Relaxed surfaces of ScVTe2O8 (P21/c)

Miller indices refer to the conventional cell with roughly a = 8.2 Å, b = 5.2 Å, c = 18.2 Å, beta = 112.1°. A slab's termination, or an adsorbate's site, needn't be the most stable one. Unless it was free, the lattice is the bulk crystal's, which may come from another functional.

A (100) slab (64 O, 8 Sc, 16 Te and 8 V atoms), relaxed in r2SCAN+rVV10:
96
Lattice="5.0723 0 0 0 17.8509 0 0 0 28.7572" pbc="T T F"
O 3.266 6.165 7.528
O 4.342 15.09 7.528
O 2.191 2.112 8.161
Te 1.379 3.941 8.245
O 0.345 11.037 8.161
Te 1.157 12.866 8.245
O 4.708 8.455 8.266
O 2.9 17.38 8.266
V 4.105 6.805 8.729
V 3.503 15.731 8.729
O 4.885 3.157 8.845
O 2.724 12.082 8.845
O 0.452 5.78 9.011
O 2.084 14.705 9.011
Te 1.765 0.638 9.32
Te 0.771 9.563 9.32
O 2.269 4.178 9.914
O 0.267 13.103 9.914
O 3.078 6.944 10.091
O 4.531 15.869 10.091
O 3.1 1.169 10.545
O 4.509 10.094 10.545
Sc 3.979 3.069 10.611
Sc 3.63 11.995 10.611
Sc 1.452 5.909 10.904
Sc 1.084 14.835 10.904
O 0.55 7.789 10.998
O 1.986 16.714 10.998
O 0.529 2.027 11.45
O 2.008 10.953 11.45
O 4.804 4.769 11.591
O 2.804 13.695 11.591
Te 4.292 8.325 12.242
Te 3.317 17.25 12.242
O 2.929 3.18 12.507
O 4.68 12.105 12.507
O 2.397 5.829 12.667
O 0.14 14.755 12.667
V 1.523 2.153 12.822
V 1.013 11.078 12.822
O 2.086 0.488 13.236
O 0.45 9.413 13.236
Te 3.918 4.954 13.29
Te 3.69 13.88 13.29
O 4.761 6.836 13.377
O 2.848 15.762 13.377
O 0.657 2.799 14.03
O 1.879 11.724 14.03
O 4.415 0.122 14.727
O 3.193 9.048 14.727
O 2.224 5.01 15.38
O 0.312 13.935 15.38
O 2.987 2.433 15.521
Te 1.382 6.892 15.467
O 4.622 11.359 15.521
Te 1.154 15.817 15.467
V 3.549 0.768 15.935
V 4.06 9.693 15.935
O 4.933 6.017 16.09
O 2.676 14.942 16.09
O 0.393 8.667 16.25
O 2.144 17.592 16.25
Te 1.756 3.522 16.516
Te 0.781 12.447 16.516
O 2.268 7.077 17.167
O 0.268 16.002 17.167
O 4.544 0.894 17.307
O 3.065 9.819 17.307
O 3.086 4.057 17.759
O 4.522 12.983 17.759
Sc 3.988 5.937 17.853
Sc 3.62 14.862 17.853
Sc 1.443 8.777 18.146
Sc 1.094 17.703 18.146
O 1.972 1.752 18.212
O 0.564 10.677 18.212
O 0.542 4.902 18.666
O 1.994 13.828 18.666
O 4.806 7.668 18.844
O 2.803 16.594 18.844
Te 3.307 2.283 19.437
Te 4.301 11.208 19.437
O 2.988 6.067 19.747
O 4.62 14.992 19.747
O 2.348 8.69 19.912
O 0.188 17.615 19.912
V 1.569 5.041 20.028
V 0.967 13.966 20.028
O 2.172 3.391 20.491
Te 3.915 7.905 20.513
O 0.364 12.317 20.491
Te 3.693 16.831 20.513
O 2.881 0.809 20.596
O 4.727 9.734 20.596
O 0.73 5.682 21.229
O 1.806 14.607 21.229
